Relaxed surfaces of La2Ir2O7 (Fd-3m)

Miller indices refer to the conventional cell with roughly a = 10.6 Å. A slab's termination, or an adsorbate's site, needn't be the most stable one. Unless it was free, the lattice is the bulk crystal's, which may come from another functional.

A (111) slab (16 Ir, 16 La and 56 O atoms), relaxed in r2SCAN with the first 36 atoms held:
88
Lattice="7.4208 0 0 0 12.8535 0 0 0 26.2459" pbc="T T F"
La 0 0.002 11.332
La 1.857 3.211 11.326
La 5.563 3.211 11.326
Ir 0 6.424 11.326
La 3.71 6.428 11.332
La 1.853 9.637 11.326
La 5.568 9.637 11.326
Ir 3.71 12.851 11.326
O 3.71 4.285 12.085
O 0 10.711 12.085
O 2.2 0.872 12.367
O 5.221 0.872 12.367
O 0 4.679 12.364
O 1.511 7.299 12.367
O 5.91 7.299 12.367
O 3.71 11.106 12.364
O 0 0.394 13.879
O 1.508 3.013 13.884
O 5.913 3.013 13.884
O 3.71 6.821 13.879
O 2.203 9.44 13.884
O 5.218 9.44 13.884
Ir 1.855 1.074 14.36
Ir 5.566 1.074 14.36
Ir 0 4.281 14.356
La 3.71 4.289 14.358
Ir 1.855 7.501 14.36
Ir 5.565 7.501 14.36
La 0 10.715 14.358
Ir 3.71 10.708 14.356
O 3.71 1.748 14.836
O 1.511 5.555 14.834
O 5.91 5.555 14.834
O 0 8.175 14.836
O 2.2 11.981 14.834
O 5.221 11.981 14.834
O 2.241 0.848 7.946
O 5.18 0.848 7.946
O 0 4.72 7.949
O 1.469 7.275 7.946
O 5.951 7.275 7.946
O 3.71 11.147 7.949
La 0 2.144 8.142
La 3.71 8.571 8.142
Ir 3.71 2.062 8.423
Ir 1.787 5.396 8.426
Ir 5.633 5.396 8.426
Ir 0 8.489 8.423
Ir 1.923 11.823 8.426
Ir 5.498 11.823 8.426
O 2.142 3.378 8.8
O 5.279 3.378 8.8
O 3.71 6.101 8.799
O 1.568 9.805 8.8
O 5.853 9.805 8.8
O 0 12.528 8.799
O 3.71 1.777 10.364
O 0 2.142 10.372
O 1.543 5.537 10.367
O 5.878 5.537 10.367
O 0 8.203 10.364
O 3.71 8.569 10.372
O 2.168 11.963 10.367
O 5.253 11.963 10.367
O 1.512 1.279 16.297
O 5.909 1.279 16.297
O 0 3.871 16.291
O 2.199 7.706 16.297
O 5.222 7.706 16.297
O 3.71 10.298 16.291
O 3.71 4.286 16.65
O 0 10.713 16.65
Ir 0 2.149 17.333
Ir 3.71 8.576 17.333
La 3.71 2.114 17.461
La 1.828 5.372 17.455
La 5.593 5.372 17.455
La 0 8.541 17.461
La 1.882 11.799 17.455
La 5.538 11.799 17.455
O 3.71 -0.001 18.246
O 0 0.417 18.233
O 1.493 3.012 18.248
O 5.928 3.012 18.248
O 0 6.426 18.246
O 3.71 6.844 18.233
O 2.217 9.438 18.248
O 5.204 9.438 18.248

A (110) slab (16 Ir, 16 La and 56 O atoms, net moment 1.2 μB), relaxed in r2SCAN with the first 30 atoms held:
88
Lattice="7.4208 0 0 0 10.495 0 0 0 28.974" pbc="T T F"
La 0 0.003 11.88
Ir 0 5.244 11.878
La 3.71 5.251 11.876
Ir 3.71 10.491 11.878
O 2.2 1.312 12.222
O 5.221 1.312 12.222
O 1.508 3.936 12.226
O 5.913 3.936 12.226
O 0 1.795 13.733
Ir 1.855 2.628 13.733
Ir 5.566 2.628 13.733
O 3.71 3.453 13.733
O 0 6.076 13.733
O 3.71 6.559 13.733
La 1.853 7.868 13.733
La 5.568 7.868 13.733
O 0 9.183 13.733
O 3.71 9.666 13.733
O 2.2 1.312 15.244
O 5.221 1.312 15.244
O 1.508 3.936 15.241
O 5.913 3.936 15.241
La 0 0.003 15.586
Ir 0 5.244 15.588
La 3.71 5.251 15.591
Ir 3.71 10.491 15.589
O 1.511 6.559 15.933
O 5.91 6.559 15.933
O 2.203 9.183 15.936
O 5.218 9.183 15.936
O 2.119 1.052 7.925
O 5.302 1.052 7.925
O 1.584 4.207 7.922
O 5.837 4.207 7.922
La 3.71 5.518 8.127
La 0 10.24 8.121
Ir 0 5.326 8.412
Ir 3.71 10.415 8.409
O 1.432 6.624 8.616
O 5.989 6.624 8.616
O 2.269 9.13 8.616
O 5.152 9.13 8.616
La 1.858 2.62 9.677
La 5.563 2.62 9.677
O 0 1.178 9.847
O 3.71 4.077 9.84
O 0 8.725 10.045
O 3.71 0.866 10.095
O 0 4.381 10.095
O 3.71 7.024 10.051
Ir 1.854 7.876 10.061
Ir 5.567 7.876 10.061
O 1.497 6.562 11.568
O 5.924 6.562 11.568
O 2.219 9.174 11.567
O 5.202 9.174 11.567
La 1.855 2.623 17.283
La 5.566 2.623 17.283
O 3.71 7.057 17.403
Ir 1.855 7.869 17.403
Ir 5.566 7.869 17.403
O 0 8.681 17.393
O 3.71 0.806 17.532
O 0 1.287 17.506
O 3.71 3.957 17.505
O 0 4.429 17.542
O 1.55 6.614 18.902
O 5.87 6.614 18.902
O 2.161 9.113 18.91
O 5.26 9.113 18.91
La 3.71 5.404 19.417
Ir 0 5.463 19.379
La 0 10.331 19.413
Ir 3.71 10.272 19.373
O 2.252 0.837 20.083
O 5.169 0.837 20.083
O 1.457 4.407 20.097
O 5.964 4.407 20.097
Ir 1.855 2.621 20.429
Ir 5.566 2.621 20.429
O 0 2.159 20.465
O 3.71 3.081 20.472
O 0 6.447 21.092
O 3.71 9.298 21.095
La 1.856 7.871 21.259
La 5.565 7.871 21.259
O 3.71 6.494 21.369
O 0 9.249 21.368
